Relaxed structures: P-421c Pd4S(110) on P-6m2 WC(10-10)

2 cells of Pd4S(110) on 10 of WC(10-10), with [001] along [0001]; the film is strained by +1.2% and +0.0% in the plane and −0.5% along its normal. The learned potential PET-MAD placed the film on the substrate, for up to three pairs of terminations. DFT then relaxed up to 6 Å on each side of the interface, with the rest of the substrate held and the rest of the film rigid, and the same atoms of each slab alone.

The interface (50 C, 64 Pd, 16 S and 50 W atoms), relaxed in r2SCAN+rVV10:
180
Lattice="5.6658 0 0 0 14.5245 0 0 0 40.32" pbc="T T F"
W 2.83 0 7.43
W 5.663 0 7.43
W 2.83 2.905 7.43
W 5.663 2.905 7.43
W 2.83 5.809 7.43
W 5.663 5.809 7.43
W 2.83 8.714 7.43
W 5.663 8.714 7.43
W 2.83 11.619 7.43
W 5.663 11.619 7.43
C 1.413 1.452 8.156
C 4.246 1.452 8.156
C 1.413 4.357 8.156
C 4.246 4.357 8.156
C 1.413 7.262 8.156
C 4.246 7.262 8.156
C 1.413 10.167 8.156
C 4.246 10.167 8.156
C 1.413 13.072 8.156
C 4.246 13.072 8.156
W 2.831 1.452 9.861
W 5.664 1.452 9.861
W 2.831 4.357 9.861
W 5.664 4.357 9.861
W 2.831 7.262 9.861
W 5.664 7.262 9.861
W 2.831 10.167 9.861
W 5.664 10.167 9.861
W 2.831 13.072 9.861
W 5.664 13.072 9.861
C 1.411 0 10.717
C 4.244 0 10.717
C 1.411 2.905 10.717
C 4.244 2.905 10.717
C 1.411 5.81 10.717
C 4.244 5.81 10.717
C 1.411 8.715 10.717
C 4.244 8.715 10.717
C 1.411 11.62 10.717
C 4.244 11.62 10.717
W 0 0 12.391
W 2.833 0 12.391
W 0 2.905 12.391
W 2.833 2.905 12.391
W 0 5.81 12.391
W 2.833 5.81 12.391
W 0 8.715 12.391
W 2.833 8.715 12.391
W 0 11.62 12.391
W 2.833 11.62 12.391
C 1.416 1.452 13.23
C 4.249 1.452 13.23
C 1.416 4.357 13.23
C 4.249 4.357 13.23
C 1.416 7.262 13.23
C 4.249 7.262 13.23
C 1.416 10.167 13.23
C 4.249 10.167 13.23
C 1.416 13.072 13.23
C 4.249 13.072 13.23
W 2.828 1.453 14.887
W 5.661 1.452 14.887
W 2.83 4.36 14.906
W 5.662 4.359 14.905
W 2.833 7.256 14.919
W 5.665 7.256 14.919
W 0 10.173 14.919
W 2.832 10.173 14.919
W 2.829 13.071 14.905
W 5.662 13.07 14.906
C 1.411 0.001 15.706
C 4.242 0.001 15.705
C 1.409 2.905 15.705
C 4.244 2.904 15.706
C 1.418 8.717 15.741
C 4.251 8.713 15.741
C 1.415 5.801 15.775
C 4.247 5.798 15.775
C 1.413 11.632 15.775
C 4.248 11.629 15.775
W 2.825 0.013 17.378
W 5.651 0.018 17.373
W 2.818 2.887 17.373
W 5.658 2.892 17.378
W 2.829 8.719 17.42
W 5.662 8.711 17.42
W 2.831 5.782 17.482
W 5.66 5.78 17.475
W 5.664 11.648 17.483
W 2.827 11.65 17.475
C 4.235 1.446 18.141
C 1.403 1.46 18.14
C 4.242 4.287 18.134
C 1.423 7.254 18.061
C 4.249 7.254 18.095
C 1.417 10.176 18.095
C 4.255 10.176 18.061
C 1.409 13.143 18.133
C 1.407 4.299 18.163
C 4.24 13.131 18.163
Pd 1.336 0.065 19.756
Pd 4.169 2.844 19.756
Pd 1.359 3.029 19.838
Pd 4.192 14.404 19.838
Pd 1.625 7.691 19.977
Pd 4.458 9.741 19.978
Pd 4.418 7.001 20.056
Pd 1.586 10.432 20.056
Pd 2.456 5.32 21.228
Pd 5.289 12.114 21.228
Pd 5.344 4.63 21.378
Pd 2.511 12.804 21.379
S 0.55 6.699 21.813
S 3.383 10.735 21.814
S 3.439 3.308 21.924
S 0.606 14.125 21.922
Pd 2.604 1.183 21.982
Pd 5.437 1.726 21.983
Pd 3.025 8.504 22.225
Pd 0.193 8.93 22.227
Pd 1.527 3.691 23.278
Pd 4.38 6.381 23.275
Pd 1.546 11.053 23.274
Pd 4.36 13.743 23.279
Pd 1.587 6.538 23.831
Pd 4.421 10.899 23.83
Pd 4.385 3.635 23.958
Pd 1.55 13.802 23.958
Pd 5.427 1.158 24.96
Pd 2.599 1.753 24.957
Pd 5.427 8.42 24.96
Pd 2.599 9.015 24.957
S 0.657 3.27 25.387
S 3.483 6.9 25.385
S 0.657 10.532 25.387
S 3.483 14.162 25.385
Pd 2.595 4.786 25.813
Pd 5.431 5.383 25.813
Pd 2.595 12.048 25.813
Pd 5.431 12.645 25.813
Pd 1.54 0.064 26.888
Pd 4.377 2.846 26.89
Pd 1.54 7.326 26.888
Pd 4.377 10.108 26.89
Pd 4.375 0.066 27.494
Pd 1.542 2.844 27.498
Pd 4.375 7.328 27.494
Pd 1.542 10.106 27.498
Pd 5.422 4.776 28.566
Pd 2.592 5.4 28.564
Pd 5.422 12.038 28.566
Pd 2.592 12.662 28.564
S 3.473 3.284 28.991
S 0.645 6.89 28.991
S 3.473 10.547 28.991
S 0.645 14.152 28.991
Pd 2.624 1.17 29.422
Pd 5.457 1.735 29.426
Pd 2.624 8.432 29.422
Pd 5.457 8.997 29.426
Pd 1.559 3.661 30.464
Pd 4.395 6.513 30.468
Pd 1.559 10.923 30.464
Pd 4.395 13.775 30.468
Pd 4.396 3.636 31.087
Pd 1.561 6.539 31.091
Pd 4.396 10.898 31.087
Pd 1.561 13.801 31.091
Pd 5.323 1.187 32.298
Pd 2.492 1.726 32.289
Pd 5.323 8.45 32.298
Pd 2.492 8.989 32.289
S 0.694 3.28 32.587
S 3.523 6.893 32.585
S 0.694 10.542 32.587
S 3.523 14.155 32.585
Pd 2.55 4.743 32.888
Pd 5.38 5.427 32.891
Pd 2.55 12.005 32.888
Pd 5.38 12.689 32.891

The strained slab of P-421c Pd4S(110) alone (64 Pd and 16 S atoms), relaxed in r2SCAN+rVV10:
80
Lattice="5.6658 0 0 0 14.5245 0 0 0 25.92" pbc="T T F"
Pd 1.579 0.445 6.454
Pd 4.415 2.469 6.455
Pd 1.583 7.708 6.457
Pd 4.414 9.73 6.458
Pd 1.544 3.046 6.897
Pd 4.378 7.127 6.896
Pd 1.544 10.31 6.897
Pd 4.376 14.391 6.895
Pd 5.297 4.656 7.855
Pd 2.465 5.517 7.855
Pd 5.296 11.92 7.855
Pd 2.463 12.782 7.855
S 3.35 3.415 8.216
S 0.517 6.758 8.215
S 3.349 10.68 8.216
S 0.515 14.022 8.215
Pd 2.909 1.268 8.819
Pd 0.076 1.644 8.821
Pd 2.914 8.531 8.82
Pd 0.081 8.905 8.821
Pd 1.495 3.789 9.828
Pd 4.329 6.384 9.829
Pd 1.496 11.053 9.828
Pd 4.328 13.647 9.829
Pd 4.305 3.601 10.372
Pd 1.471 6.575 10.372
Pd 4.306 10.864 10.371
Pd 1.47 13.837 10.372
Pd 5.298 1.159 11.485
Pd 2.471 1.754 11.483
Pd 5.298 8.421 11.485
Pd 2.471 9.016 11.483
S 0.528 3.271 11.912
S 3.355 6.901 11.91
S 0.528 10.533 11.912
S 3.355 14.163 11.91
Pd 2.466 4.787 12.338
Pd 5.302 5.384 12.339
Pd 2.466 12.049 12.338
Pd 5.302 12.646 12.339
Pd 1.412 0.065 13.413
Pd 4.249 2.847 13.415
Pd 1.412 7.327 13.413
Pd 4.249 10.109 13.415
Pd 4.247 0.066 14.02
Pd 1.414 2.845 14.023
Pd 4.247 7.329 14.02
Pd 1.414 10.107 14.023
Pd 5.294 4.777 15.092
Pd 2.464 5.4 15.089
Pd 5.294 12.039 15.092
Pd 2.464 12.663 15.089
S 3.344 3.285 15.516
S 0.517 6.891 15.517
S 3.344 10.548 15.516
S 0.517 14.153 15.517
Pd 2.496 1.171 15.947
Pd 2.496 8.433 15.947
Pd 5.328 1.736 15.951
Pd 5.328 8.998 15.951
Pd 1.431 3.662 16.99
Pd 4.267 6.513 16.993
Pd 1.431 10.924 16.99
Pd 4.267 13.776 16.993
Pd 4.267 3.636 17.613
Pd 1.433 6.54 17.616
Pd 4.267 10.899 17.613
Pd 1.433 13.802 17.616
Pd 5.195 1.188 18.823
Pd 2.364 1.727 18.814
Pd 5.195 8.45 18.823
Pd 2.364 8.989 18.814
S 0.565 3.281 19.112
S 3.394 6.894 19.11
S 0.565 10.543 19.112
S 3.394 14.156 19.11
Pd 2.422 4.744 19.414
Pd 5.251 5.428 19.416
Pd 2.422 12.006 19.414
Pd 5.251 12.69 19.416

The interface (50 C, 64 Pd, 16 S and 50 W atoms), relaxed in r2SCAN+rVV10:
180
Lattice="5.6658 0 0 0 14.5245 0 0 0 40.32" pbc="T T F"
W 2.83 0 7.343
W 5.663 0 7.343
W 2.83 2.905 7.343
W 5.663 2.905 7.343
W 2.83 5.809 7.343
W 5.663 5.809 7.343
W 2.83 8.714 7.343
W 5.663 8.714 7.343
W 2.83 11.619 7.343
W 5.663 11.619 7.343
C 1.413 1.452 8.069
C 4.246 1.452 8.069
C 1.413 4.357 8.069
C 4.246 4.357 8.069
C 1.413 7.262 8.069
C 4.246 7.262 8.069
C 1.413 10.167 8.069
C 4.246 10.167 8.069
C 1.413 13.072 8.069
C 4.246 13.072 8.069
W 2.831 1.452 9.774
W 5.664 1.452 9.774
W 2.831 4.357 9.774
W 5.664 4.357 9.774
W 2.831 7.262 9.774
W 5.664 7.262 9.774
W 2.831 10.167 9.774
W 5.664 10.167 9.774
W 2.831 13.072 9.774
W 5.664 13.072 9.774
C 1.411 0 10.63
C 4.244 0 10.63
C 1.411 2.905 10.63
C 4.244 2.905 10.63
C 1.411 5.81 10.63
C 4.244 5.81 10.63
C 1.411 8.715 10.63
C 4.244 8.715 10.63
C 1.411 11.62 10.63
C 4.244 11.62 10.63
W 0 0 12.304
W 2.833 0 12.304
W 0 2.905 12.304
W 2.833 2.905 12.304
W 0 5.81 12.304
W 2.833 5.81 12.304
W 0 8.715 12.304
W 2.833 8.715 12.304
W 0 11.62 12.304
W 2.833 11.62 12.304
C 1.416 1.452 13.143
C 4.249 1.452 13.143
C 1.416 4.357 13.143
C 4.249 4.357 13.143
C 1.416 7.262 13.143
C 4.249 7.262 13.143
C 1.416 10.167 13.143
C 4.249 10.167 13.143
C 1.416 13.072 13.143
C 4.249 13.072 13.143
W 0.001 1.458 14.819
W 2.834 1.457 14.82
W 0.002 4.357 14.814
W 2.835 4.357 14.814
W 0.002 7.256 14.815
W 2.834 7.257 14.816
W 0.002 10.165 14.821
W 2.835 10.164 14.823
W 0.002 13.076 14.821
W 2.835 13.078 14.823
C 1.421 2.913 15.645
C 4.25 2.908 15.645
C 1.424 5.803 15.644
C 4.25 5.807 15.643
C 1.418 0.007 15.658
C 4.251 0.004 15.66
C 1.418 8.707 15.658
C 4.251 8.707 15.656
C 1.42 11.624 15.666
C 4.25 11.623 15.656
W 0.009 0.004 17.33
W 2.834 0.002 17.35
W 0 2.902 17.317
W 2.837 2.906 17.325
W 2.843 5.812 17.325
W 5.664 5.809 17.311
W 0.014 8.705 17.324
W 2.832 8.704 17.346
W 2.846 11.619 17.332
W 5.662 11.624 17.341
C 1.42 1.451 18.008
C 4.251 1.502 18.002
C 1.431 7.245 18.046
C 4.262 7.205 18.006
C 1.408 10.159 17.968
C 4.248 10.155 17.952
C 1.412 13.098 18.015
C 4.253 13.079 18.043
C 1.419 4.376 18.148
C 4.255 4.36 18.111
Pd 4.289 2.745 19.718
Pd 4.355 5.939 19.728
Pd 1.463 2.149 19.93
S 1.394 4.558 19.922
Pd 1.099 9.561 19.897
Pd 3.981 10.278 19.934
Pd 1.264 13.93 19.886
Pd 1.667 6.88 20.079
Pd 4.274 12.955 20.089
S 2.109 11.782 20.623
S 4.953 8.045 20.664
S 4.755 0.658 20.789
Pd 2.894 4.443 21.613
Pd 0.009 4.127 21.725
Pd 3.122 8.621 21.894
Pd 0.278 11.257 21.887
Pd 3.195 1.705 22.051
Pd 0.477 1.266 22.419
Pd 0.427 8.459 22.52
Pd 3.255 11.453 22.505
Pd 4.182 6.481 23.29
Pd 1.427 5.956 23.447
Pd 4.22 13.969 23.408
Pd 1.379 13.296 23.456
S 5.229 4.541 23.942
S 2.304 0.856 24.01
S 2.338 8.074 23.997
S 5.155 11.842 23.991
Pd 1.601 3.095 24.15
Pd 4.397 2.477 24.404
Pd 4.324 9.673 24.353
Pd 1.498 10.253 24.35
Pd 0.45 0.471 25.419
Pd 3.279 4.951 25.416
Pd 0.45 7.734 25.419
Pd 3.279 12.213 25.416
Pd 3.281 0.469 26.026
Pd 0.448 4.953 26.023
Pd 3.281 7.731 26.026
Pd 0.448 12.215 26.023
Pd 1.5 2.414 27.102
Pd 4.338 3.009 27.1
Pd 1.5 9.676 27.102
Pd 4.338 10.271 27.1
S 5.222 0.894 27.527
S 2.395 4.526 27.53
S 5.222 8.156 27.527
S 2.395 11.788 27.53
Pd 4.333 6.042 27.955
Pd 1.503 6.639 27.956
Pd 4.333 13.304 27.955
Pd 1.503 13.901 27.956
Pd 3.362 1.19 29.09
Pd 0.535 4.232 29.089
Pd 3.362 8.452 29.09
Pd 0.535 11.494 29.089
Pd 0.537 1.448 29.591
Pd 3.376 3.974 29.596
Pd 0.537 8.71 29.591
Pd 3.376 11.236 29.596
Pd 2.037 6.171 30.601
Pd 4.875 6.515 30.601
Pd 2.037 13.434 30.601
Pd 4.875 13.777 30.601
S 2.381 1.055 31.232
S 5.211 4.363 31.226
S 2.381 8.318 31.232
S 5.211 11.625 31.226
Pd 4.33 2.275 31.599
Pd 1.495 3.141 31.598
Pd 4.33 9.537 31.599
Pd 1.495 10.403 31.598
Pd 0.594 0.684 32.571
Pd 3.423 4.739 32.561
Pd 0.594 7.947 32.571
Pd 3.423 12.002 32.561
Pd 3.51 0.06 32.934
Pd 0.673 5.36 32.928
Pd 3.51 7.322 32.934
Pd 0.673 12.623 32.928

The strained slab of P-421c Pd4S(110) alone (64 Pd and 16 S atoms), relaxed in r2SCAN+rVV10:
80
Lattice="5.6658 0 0 0 14.5245 0 0 0 25.92" pbc="T T F"
Pd 1.501 2.432 6.505
Pd 4.332 3.123 6.505
Pd 1.501 9.695 6.505
Pd 4.332 10.385 6.505
S 5.306 0.971 6.796
S 2.473 4.586 6.796
S 5.306 8.233 6.796
S 2.472 11.848 6.796
Pd 4.294 6.144 7.185
Pd 1.462 6.676 7.185
Pd 4.293 13.407 7.184
Pd 1.462 13.938 7.185
Pd 3.345 1.357 8.321
Pd 0.513 4.201 8.319
Pd 3.345 8.619 8.32
Pd 0.513 11.463 8.319
Pd 0.474 1.389 8.927
Pd 3.308 4.17 8.927
Pd 0.474 8.651 8.926
Pd 3.307 11.432 8.927
Pd 1.545 6.122 9.98
Pd 4.379 6.7 9.981
Pd 1.545 13.384 9.98
Pd 4.379 13.962 9.981
S 2.42 0.964 10.402
S 5.251 4.594 10.401
S 2.42 8.226 10.402
S 5.251 11.856 10.401
Pd 4.38 2.482 10.85
Pd 1.546 3.073 10.85
Pd 4.379 9.745 10.849
Pd 1.546 10.335 10.85
Pd 0.471 0.539 11.897
Pd 3.3 5.018 11.894
Pd 0.471 7.801 11.897
Pd 3.3 12.281 11.894
Pd 3.301 0.536 12.504
Pd 0.469 5.02 12.501
Pd 3.301 7.798 12.504
Pd 0.469 12.282 12.501
Pd 1.52 2.482 13.58
Pd 4.358 3.076 13.578
Pd 1.52 9.744 13.58
Pd 4.358 10.339 13.578
S 5.242 0.961 14.005
S 2.416 4.593 14.008
S 5.242 8.223 14.005
S 2.416 11.855 14.008
Pd 4.354 6.109 14.433
Pd 1.524 6.706 14.434
Pd 4.354 13.372 14.433
Pd 1.524 13.968 14.434
Pd 3.383 1.257 15.567
Pd 0.556 4.299 15.567
Pd 3.383 8.519 15.567
Pd 0.556 11.562 15.567
Pd 0.558 1.515 16.069
Pd 3.396 4.041 16.074
Pd 0.558 8.777 16.069
Pd 3.396 11.303 16.074
Pd 2.058 6.239 17.079
Pd 4.895 6.582 17.079
Pd 2.058 13.501 17.079
Pd 4.895 13.845 17.079
S 2.401 1.123 17.709
S 5.232 4.43 17.704
S 2.401 8.385 17.709
S 5.232 11.693 17.704
Pd 4.351 2.342 18.077
Pd 1.516 3.208 18.076
Pd 4.351 9.604 18.077
Pd 1.516 10.47 18.076
Pd 0.614 0.752 19.049
Pd 3.444 4.807 19.039
Pd 0.614 8.014 19.049
Pd 3.444 12.069 19.039
Pd 3.531 0.127 19.412
Pd 0.694 5.428 19.406
Pd 3.531 7.389 19.412
Pd 0.694 12.69 19.406
